Relaxed structures: I4/m Ba2CaWO6(001) on P63/mmc CuAlO2(10-10)

2 cells of Ba2CaWO6(001) on 2 of CuAlO2(10-10), with [100] along [1-210]; the film is strained by −4.3% and −4.7% in the plane and +3.6% along its normal. The learned potential PET-MAD placed the film on the substrate, for up to three pairs of terminations. DFT then relaxed up to 6 Å on each side of the interface, with the rest of the substrate held and the rest of the film rigid, and the same atoms of each slab alone.

The interface (32 Al, 20 Ba, 10 Ca, 32 Cu, 124 O and 10 W atoms), relaxed in r2SCAN+rVV10:
228
Lattice="5.667 0 0 0 11.297 0 0 0 53.76" pbc="T T F"
O 0 0.961 6.627
O 2.833 0.961 6.627
Cu 0 2.819 6.598
Cu 2.834 2.819 6.598
O 2.831 4.678 6.629
O 5.665 4.678 6.629
Al 1.416 0.203 7.446
Al 4.25 0.203 7.446
Al 1.415 5.437 7.445
Al 4.249 5.437 7.445
O 2.831 6.596 8.155
O 5.665 6.596 8.155
O 2.833 10.343 8.157
O 5.666 10.343 8.157
Cu 2.831 8.469 8.255
Cu 5.665 8.469 8.255
O 1.417 0.965 9.133
O 4.251 0.965 9.133
Cu 1.416 2.822 9.131
Cu 4.249 2.822 9.131
O 1.416 4.679 9.134
O 4.249 4.679 9.134
Al 2.833 5.67 9.891
Al 5.666 5.67 9.891
Al 0 11.273 9.892
Al 2.833 11.273 9.892
O 1.416 6.624 10.705
O 4.25 6.624 10.705
Cu 1.418 8.472 10.696
Cu 4.251 8.472 10.696
O 1.417 10.319 10.706
O 4.251 10.319 10.706
O 0 0.956 11.537
O 2.834 0.956 11.537
Cu 0.001 2.824 11.534
Cu 2.834 2.824 11.534
O 2.833 4.691 11.537
O 5.666 4.691 11.537
Al 1.417 0 12.354
Al 4.25 0 12.354
Al 1.417 5.649 12.354
Al 4.25 5.649 12.354
O 0 6.611 13.172
O 2.834 6.611 13.172
Cu 0 8.473 13.172
Cu 2.834 8.473 13.172
O 0 10.334 13.172
O 2.834 10.334 13.172
O 1.417 0.963 13.99
O 4.25 0.963 13.99
Cu 1.417 2.824 13.99
Cu 4.25 2.824 13.99
O 1.417 4.686 13.99
O 4.25 4.686 13.99
Al 0 0 14.808
Al 2.834 0 14.808
Al 0 5.649 14.808
Al 2.834 5.649 14.808
O 1.417 6.611 15.626
O 4.25 6.611 15.626
Cu 1.417 8.473 15.626
Cu 4.25 8.473 15.626
O 1.417 10.334 15.626
O 4.25 10.334 15.626
O 0 0.963 16.444
O 2.834 0.963 16.444
Cu 0 2.824 16.444
Cu 2.834 2.824 16.444
O 0 4.686 16.444
O 2.834 4.686 16.444
Al 1.417 0 17.262
Al 4.25 0 17.262
Al 1.417 5.649 17.262
Al 4.25 5.649 17.262
O 0 6.611 18.08
O 2.834 6.611 18.08
Cu 0 8.473 18.08
Cu 2.834 8.473 18.08
O 0 10.334 18.08
O 2.834 10.334 18.08
O 1.417 0.963 18.898
O 4.25 0.963 18.898
Cu 1.417 2.824 18.898
Cu 4.25 2.824 18.898
O 1.417 4.686 18.898
O 4.25 4.686 18.898
Al 0 0 19.716
Al 2.834 0 19.716
Al 0 5.649 19.716
Al 2.834 5.649 19.716
O 1.416 6.606 20.533
O 4.249 6.609 20.537
Cu 1.411 8.467 20.506
Cu 4.257 8.467 20.517
O 1.413 10.336 20.521
O 4.257 10.331 20.524
Cu 0.001 2.83 21.34
Cu 2.83 2.824 21.335
O 2.842 0.97 21.354
O 5.665 0.979 21.352
O 2.835 4.671 21.357
O 5.661 4.674 21.36
Al 1.406 0.024 22.169
Al 1.412 5.617 22.217
Al 4.249 5.649 22.207
Al 4.272 11.287 22.162
Cu 2.748 8.427 22.817
Cu 0.096 8.469 22.849
O 2.821 10.301 22.883
O 0.01 6.597 22.98
O 2.817 6.578 22.981
O 0.023 10.351 22.969
Cu 4.22 2.815 23.642
Cu 1.442 2.815 23.806
O 1.454 0.953 23.862
O 4.226 0.976 23.867
O 4.245 4.644 23.873
O 1.411 4.665 23.876
Al 2.858 11.111 24.515
Cu 4.254 8.468 24.724
Al 5.645 0.025 24.767
Al 2.851 5.639 24.759
Al 5.633 5.638 24.752
O 4.242 6.704 25.308
Cu 1.438 8.488 25.29
O 4.236 10.254 25.272
O 1.404 6.639 25.447
O 1.469 10.366 25.45
O 0.106 0.971 26.4
O 0.072 4.621 26.403
O 2.734 4.638 26.412
Ca 4.224 2.828 26.58
Ca 4.216 8.363 27.241
O 2.595 1.327 27.395
W 1.391 5.667 27.39
W 1.371 11.169 27.46
O 2.676 9.933 27.71
O 0.012 9.952 27.776
O 0.077 6.87 27.853
O 2.682 6.884 27.87
O 1.376 4.981 29.102
O 1.218 0.149 29.352
Ba 4.174 11.223 29.518
Ba 4.239 5.567 29.584
Ba 1.362 8.462 29.565
Ba 1.523 2.602 29.69
O 4.325 2.773 29.798
O 4.191 8.421 29.839
O 3.18 1.183 31.709
W 4.264 2.745 31.746
O 3.188 6.787 31.725
O 0.137 7.331 31.718
W 4.221 8.394 31.727
O 0.159 1.701 31.822
O 2.672 3.783 31.76
O 5.278 4.334 31.789
Ca 1.404 5.554 31.819
O 2.628 9.421 31.791
O 5.253 9.978 31.757
Ca 1.386 11.201 31.803
O 4.23 2.732 33.717
O 4.23 8.38 33.717
Ba 1.396 2.736 33.929
Ba 4.23 5.56 33.929
Ba 1.396 8.385 33.929
Ba 4.23 11.209 33.929
O 1.397 5.564 34.143
O 1.397 11.213 34.143
O 5.521 0.992 36.1
O 2.479 1.454 36.107
Ca 4.231 2.736 36.097
O 0.311 4.021 36.099
O 2.937 4.478 36.096
W 1.397 5.561 36.1
O 5.521 6.64 36.1
O 2.479 7.102 36.107
Ca 4.231 8.385 36.097
O 0.311 9.67 36.099
O 2.937 10.126 36.096
W 1.397 11.209 36.1
O 1.397 5.556 38.058
O 1.397 11.204 38.058
Ba 1.396 2.736 38.271
Ba 4.23 5.56 38.271
Ba 1.396 8.385 38.271
Ba 4.23 11.209 38.271
O 4.231 2.74 38.484
O 4.231 8.388 38.484
O 3.145 1.197 40.44
O 0.104 1.653 40.437
W 4.23 2.736 40.441
O 2.688 3.816 40.442
O 5.312 4.278 40.449
Ca 1.397 5.56 40.438
O 3.145 6.845 40.44
O 0.104 7.302 40.437
W 4.23 8.385 40.441
O 2.688 9.465 40.442
O 5.312 9.927 40.449
Ca 1.397 11.209 40.438
O 4.23 2.732 42.39
O 4.23 8.38 42.39
Ba 1.395 2.738 42.589
Ba 4.231 5.563 42.591
Ba 1.395 8.386 42.589
Ba 4.231 11.211 42.591
O 1.398 5.562 42.839
O 1.398 11.21 42.839
O 5.437 0.884 44.794
O 2.369 1.538 44.797
O 0.423 3.938 44.793
O 3.025 4.593 44.797
W 1.397 5.563 44.798
O 5.437 6.532 44.794
O 2.369 7.187 44.797
O 0.423 9.586 44.793
O 3.025 10.241 44.797
W 1.397 11.211 44.798
Ca 4.23 2.738 44.857
Ca 4.23 8.387 44.857
O 1.395 5.56 46.754
O 1.395 11.208 46.754
Ba 1.398 2.74 46.917
Ba 4.233 5.569 46.92
Ba 1.398 8.388 46.917
Ba 4.233 11.217 46.92
O 4.229 2.719 47.151
O 4.229 8.368 47.151

The strained slab of I4/m Ba2CaWO6(001) alone (20 Ba, 10 Ca, 60 O and 10 W atoms), relaxed in r2SCAN+rVV10:
100
Lattice="5.667 0 0 0 11.297 0 0 0 33.6" pbc="T T F"
O 2.58 1.099 6.642
O 2.583 6.747 6.647
O 0.234 10.013 6.647
O 0.229 4.364 6.657
Ca 4.239 2.73 6.867
Ca 4.241 8.381 6.865
W 1.408 11.205 7.348
W 1.408 5.557 7.351
O 0.064 1.23 7.544
O 2.749 4.232 7.542
O 0.066 6.882 7.543
O 2.751 9.883 7.543
O 1.41 5.559 9.247
O 1.409 11.206 9.246
Ba 1.405 2.732 9.406
Ba 4.242 5.556 9.394
Ba 1.407 8.382 9.406
Ba 4.242 11.204 9.398
O 4.237 2.731 9.617
O 4.24 8.38 9.618
O 3.215 1.136 11.545
O 5.266 4.324 11.545
O 3.216 6.784 11.544
O 5.267 9.973 11.546
O 0.167 1.71 11.595
W 4.239 2.731 11.555
O 2.646 3.752 11.598
Ca 1.407 5.556 11.626
O 0.168 7.359 11.596
W 4.24 8.379 11.555
O 2.647 9.401 11.598
Ca 1.407 11.204 11.625
O 4.239 2.728 13.534
O 4.239 8.376 13.534
Ba 1.405 2.732 13.746
Ba 4.239 5.556 13.746
Ba 1.405 8.38 13.746
Ba 4.239 11.205 13.746
O 1.406 5.56 13.96
O 1.406 11.209 13.96
O 5.53 0.988 15.917
O 2.488 1.45 15.924
Ca 4.239 2.732 15.914
O 0.32 4.017 15.916
O 2.946 4.474 15.913
W 1.406 5.556 15.917
O 5.53 6.636 15.917
O 2.488 7.098 15.924
Ca 4.239 8.38 15.914
O 0.32 9.665 15.916
O 2.946 10.122 15.913
W 1.406 11.205 15.917
O 1.406 5.552 17.875
O 1.406 11.2 17.875
Ba 1.405 2.732 18.087
Ba 4.239 5.556 18.087
Ba 1.405 8.38 18.087
Ba 4.239 11.205 18.087
O 4.24 2.736 18.301
O 4.24 8.384 18.301
O 3.154 1.193 20.257
O 0.113 1.649 20.254
W 4.239 2.732 20.258
O 2.697 3.812 20.259
O 5.322 4.274 20.265
Ca 1.406 5.556 20.255
O 3.154 6.841 20.257
O 0.113 7.298 20.254
W 4.239 8.38 20.258
O 2.697 9.46 20.259
O 5.322 9.922 20.265
Ca 1.406 11.205 20.255
O 4.239 2.728 22.207
O 4.239 8.376 22.207
Ba 1.404 2.734 22.406
Ba 4.24 5.559 22.408
Ba 1.404 8.382 22.406
Ba 4.24 11.207 22.408
O 1.407 5.558 22.656
O 1.407 11.206 22.656
O 5.446 0.88 24.611
O 2.378 1.534 24.614
O 0.432 3.934 24.61
O 3.034 4.589 24.613
W 1.406 5.559 24.615
O 5.446 6.528 24.611
O 2.378 7.183 24.614
O 0.432 9.582 24.61
O 3.034 10.237 24.613
W 1.406 11.207 24.615
Ca 4.239 2.734 24.674
Ca 4.239 8.383 24.674
O 1.404 5.555 26.571
O 1.404 11.204 26.571
Ba 1.407 2.736 26.734
Ba 4.242 5.564 26.737
Ba 1.407 8.384 26.734
Ba 4.242 11.213 26.737
O 4.238 2.715 26.967
O 4.238 8.363 26.967

The interface (32 Al, 20 Ba, 10 Ca, 32 Cu, 124 O and 10 W atoms), relaxed in r2SCAN+rVV10:
228
Lattice="5.667 0 0 0 11.297 0 0 0 56" pbc="T T F"
O 0 0.961 7.099
O 2.833 0.961 7.099
Cu 0 2.819 7.07
Cu 2.834 2.819 7.07
O 2.831 4.678 7.101
O 5.665 4.678 7.101
Al 1.416 0.203 7.918
Al 4.25 0.203 7.918
Al 1.415 5.437 7.917
Al 4.249 5.437 7.917
O 2.831 6.596 8.627
O 5.665 6.596 8.627
O 2.833 10.343 8.629
O 5.666 10.343 8.629
Cu 2.831 8.469 8.727
Cu 5.665 8.469 8.727
O 1.417 0.965 9.605
O 4.251 0.965 9.605
Cu 1.416 2.822 9.603
Cu 4.249 2.822 9.603
O 1.416 4.679 9.606
O 4.249 4.679 9.606
Al 2.833 5.67 10.363
Al 5.666 5.67 10.363
Al 0 11.273 10.364
Al 2.833 11.273 10.364
O 1.416 6.624 11.177
O 4.25 6.624 11.177
Cu 1.418 8.472 11.168
Cu 4.251 8.472 11.168
O 1.417 10.319 11.178
O 4.251 10.319 11.178
O 0 0.956 12.009
O 2.834 0.956 12.009
Cu 0.001 2.824 12.006
Cu 2.834 2.824 12.006
O 2.833 4.691 12.009
O 5.666 4.691 12.009
Al 1.417 0 12.826
Al 4.25 0 12.826
Al 1.417 5.649 12.826
Al 4.25 5.649 12.826
O 0 6.611 13.644
O 2.834 6.611 13.644
Cu 0 8.473 13.644
Cu 2.834 8.473 13.644
O 0 10.334 13.644
O 2.834 10.334 13.644
O 1.417 0.963 14.462
O 4.25 0.963 14.462
Cu 1.417 2.824 14.462
Cu 4.25 2.824 14.462
O 1.417 4.686 14.462
O 4.25 4.686 14.462
Al 0 0 15.28
Al 2.834 0 15.28
Al 0 5.649 15.28
Al 2.834 5.649 15.28
O 1.417 6.611 16.098
O 4.25 6.611 16.098
Cu 1.417 8.473 16.098
Cu 4.25 8.473 16.098
O 1.417 10.334 16.098
O 4.25 10.334 16.098
O 0 0.963 16.916
O 2.834 0.963 16.916
Cu 0 2.824 16.916
Cu 2.834 2.824 16.916
O 0 4.686 16.916
O 2.834 4.686 16.916
Al 1.417 0 17.734
Al 4.25 0 17.734
Al 1.417 5.649 17.734
Al 4.25 5.649 17.734
O 0 6.611 18.552
O 2.834 6.611 18.552
Cu 0 8.473 18.552
Cu 2.834 8.473 18.552
O 0 10.334 18.552
O 2.834 10.334 18.552
O 1.417 0.963 19.37
O 4.25 0.963 19.37
Cu 1.417 2.824 19.37
Cu 4.25 2.824 19.37
O 1.417 4.686 19.37
O 4.25 4.686 19.37
Al 0 0 20.188
Al 2.834 0 20.188
Al 0 5.649 20.188
Al 2.834 5.649 20.188
O 1.415 6.608 21.017
O 4.247 6.601 21.012
Cu 1.417 8.468 20.999
Cu 4.249 8.466 21.009
O 1.42 10.333 21.002
O 4.252 10.334 21.001
O 0.01 0.964 21.834
O 2.834 0.964 21.833
Cu 0.01 2.82 21.826
Cu 2.825 2.82 21.828
O 0.011 4.672 21.822
O 2.815 4.673 21.823
Al 1.427 0.004 22.638
Al 4.255 0.01 22.634
Al 4.242 5.599 22.646
Al 1.412 5.62 22.669
O 5.646 6.599 23.448
Cu 0.019 8.449 23.385
Cu 2.807 8.446 23.389
O 0.006 10.307 23.407
O 2.848 10.301 23.418
O 2.836 6.597 23.462
Cu 4.252 2.791 24.204
O 4.245 4.628 24.236
O 4.258 0.936 24.31
Cu 1.422 2.806 24.27
O 1.433 0.94 24.368
O 1.409 4.663 24.404
Al 2.825 5.782 25.142
Al 5.625 5.764 25.109
Al 0.023 11.126 25.051
Al 2.854 11.091 25.081
Cu 1.317 8.454 25.816
O 1.378 6.601 25.905
O 1.426 10.32 25.884
O 4.29 10.509 25.995
O 4.235 6.163 26.135
Cu 4.694 9.038 27.071
O 5.031 8.273 28.645
O 5.057 2.776 28.653
Ba 4.978 5.578 28.761
Ba 4.97 0.2 28.911
Ba 2.148 2.843 28.902
Ba 2.095 8.414 28.904
O 2.107 0.035 29.069
O 2.153 5.603 29.073
O 3.173 1.598 30.992
Ca 4.994 2.848 31.003
O 1.198 3.997 31.037
O 3.789 4.678 31.006
W 2.153 5.636 31.005
O 0.529 6.611 30.989
O 3.116 7.274 31.02
Ca 4.976 8.446 30.985
O 1.15 9.674 31.005
O 3.773 10.296 30.959
W 2.154 11.284 30.996
O 0.557 1.008 31.075
O 2.151 5.636 32.972
O 2.187 11.266 32.963
Ba 2.158 2.798 33.212
Ba 4.989 5.637 33.209
Ba 2.147 8.457 33.215
Ba 4.985 11.279 33.206
O 4.984 2.816 33.407
O 4.985 8.461 33.399
O 3.9 1.268 35.36
O 0.859 1.725 35.356
W 4.985 2.807 35.361
O 3.443 3.887 35.361
O 0.401 4.349 35.368
Ca 2.152 5.631 35.358
O 3.9 6.917 35.36
O 0.859 7.373 35.356
W 4.985 8.456 35.361
O 3.443 9.536 35.361
O 0.401 9.998 35.368
Ca 2.152 11.28 35.358
O 4.985 2.803 37.319
O 4.985 8.451 37.319
Ba 2.151 2.807 37.531
Ba 4.985 5.631 37.531
Ba 2.151 8.456 37.531
Ba 4.985 11.28 37.531
O 2.152 5.635 37.745
O 2.152 11.284 37.745
O 0.609 1.063 39.702
O 3.234 1.525 39.709
Ca 4.986 2.807 39.699
O 1.066 4.092 39.701
O 3.692 4.549 39.698
W 2.152 5.631 39.702
O 0.609 6.711 39.702
O 3.234 7.173 39.709
Ca 4.986 8.456 39.699
O 1.066 9.741 39.701
O 3.692 10.197 39.698
W 2.152 11.28 39.702
O 2.152 5.627 41.66
O 2.152 11.275 41.66
Ba 2.151 2.807 41.873
Ba 4.985 5.631 41.873
Ba 2.151 8.456 41.873
Ba 4.985 11.28 41.873
O 4.986 2.811 42.086
O 4.986 8.46 42.086
O 0.908 1.781 44.018
O 3.395 3.832 44.02
Ca 2.152 5.632 43.992
O 0.908 7.43 44.018
O 3.395 9.48 44.02
Ca 2.152 11.28 43.992
O 3.957 1.217 44.068
W 4.985 2.808 44.068
O 0.348 4.397 44.073
O 3.957 6.865 44.068
W 4.985 8.457 44.068
O 0.348 10.045 44.073
O 4.985 2.805 45.998
O 4.985 8.453 45.998
Ba 2.154 2.808 46.214
Ba 4.987 5.635 46.228
Ba 2.154 8.457 46.214
Ba 4.987 11.284 46.228
O 2.155 5.632 46.379
O 2.155 11.28 46.379
O 0.807 1.309 48.081
O 3.502 4.312 48.082
O 0.807 6.957 48.081
O 3.502 9.96 48.082
W 2.153 5.633 48.279
W 2.153 11.281 48.279
Ca 4.985 2.808 48.751
Ca 4.985 8.457 48.751
O 3.324 1.18 48.979
O 0.98 4.439 48.974
O 3.324 6.828 48.979
O 0.98 10.087 48.974

The strained slab of I4/m Ba2CaWO6(001) alone (20 Ba, 10 Ca, 60 O and 10 W atoms), relaxed in r2SCAN+rVV10:
100
Lattice="5.667 0 0 0 11.297 0 0 0 33.6" pbc="T T F"
O 4.931 2.743 6.648
O 4.932 8.391 6.648
Ba 2.189 2.782 6.867
Ba 4.995 5.618 6.868
Ba 2.188 8.431 6.867
Ba 4.995 11.268 6.869
O 2.161 5.62 7.035
O 2.162 11.269 7.035
Ca 4.992 2.783 8.938
Ca 4.992 8.431 8.937
O 0.527 0.925 8.997
O 3.127 1.586 9.008
O 1.188 3.977 8.979
O 3.787 4.639 8.989
W 2.157 5.607 8.99
O 0.526 6.574 8.998
O 3.127 7.235 9.008
O 1.188 9.626 8.979
O 3.787 10.288 8.989
W 2.157 11.256 8.99
O 2.153 5.596 10.949
O 2.152 11.245 10.948
Ba 2.153 2.783 11.2
Ba 4.986 5.608 11.198
Ba 2.153 8.431 11.198
Ba 4.987 11.255 11.198
O 4.987 2.789 11.391
O 4.987 8.437 11.391
O 3.9 1.245 13.346
O 0.859 1.701 13.343
W 4.985 2.784 13.347
O 3.443 3.864 13.347
Ca 2.152 5.608 13.344
O 3.9 6.893 13.346
O 0.859 7.35 13.343
W 4.985 8.432 13.347
O 3.443 9.512 13.347
Ca 2.152 11.257 13.344
O 0.4 4.326 13.354
O 0.4 9.974 13.354
O 4.985 2.779 15.305
O 4.985 8.428 15.305
Ba 2.151 2.784 15.517
Ba 4.985 5.608 15.518
Ba 2.151 8.432 15.517
Ba 4.985 11.257 15.518
O 2.152 5.612 15.731
O 2.152 11.26 15.731
O 0.609 1.04 17.689
O 3.234 1.501 17.695
Ca 4.985 2.784 17.685
O 1.066 4.069 17.687
O 3.692 4.525 17.684
W 2.152 5.608 17.688
O 0.609 6.688 17.689
O 3.234 7.15 17.695
Ca 4.985 8.432 17.685
O 1.066 9.717 17.687
O 3.692 10.174 17.684
W 2.152 11.257 17.688
O 2.152 5.604 19.646
O 2.152 11.252 19.646
Ba 2.151 2.784 19.859
Ba 4.985 5.608 19.859
Ba 2.151 8.432 19.859
Ba 4.985 11.257 19.859
O 4.986 2.788 20.072
O 4.986 8.436 20.072
O 0.908 1.758 22.004
O 3.395 3.809 22.006
Ca 2.152 5.608 21.979
O 0.908 7.406 22.004
O 3.395 9.457 22.006
Ca 2.152 11.257 21.979
O 3.957 1.194 22.054
W 4.985 2.785 22.054
O 0.348 4.373 22.059
O 3.957 6.842 22.054
W 4.985 8.433 22.054
O 0.348 10.022 22.059
O 4.985 2.781 23.984
O 4.985 8.43 23.984
Ba 2.154 2.785 24.2
Ba 4.987 5.612 24.214
Ba 2.154 8.433 24.2
Ba 4.987 11.26 24.214
O 2.155 5.609 24.365
O 2.155 11.257 24.365
O 0.807 1.285 26.067
O 3.502 4.288 26.068
O 0.807 6.934 26.067
O 3.502 9.937 26.068
W 2.153 5.61 26.265
W 2.153 11.258 26.265
Ca 4.985 2.785 26.737
Ca 4.985 8.433 26.737
O 3.324 1.156 26.965
O 0.98 4.415 26.96
O 3.324 6.805 26.965
O 0.98 10.064 26.96
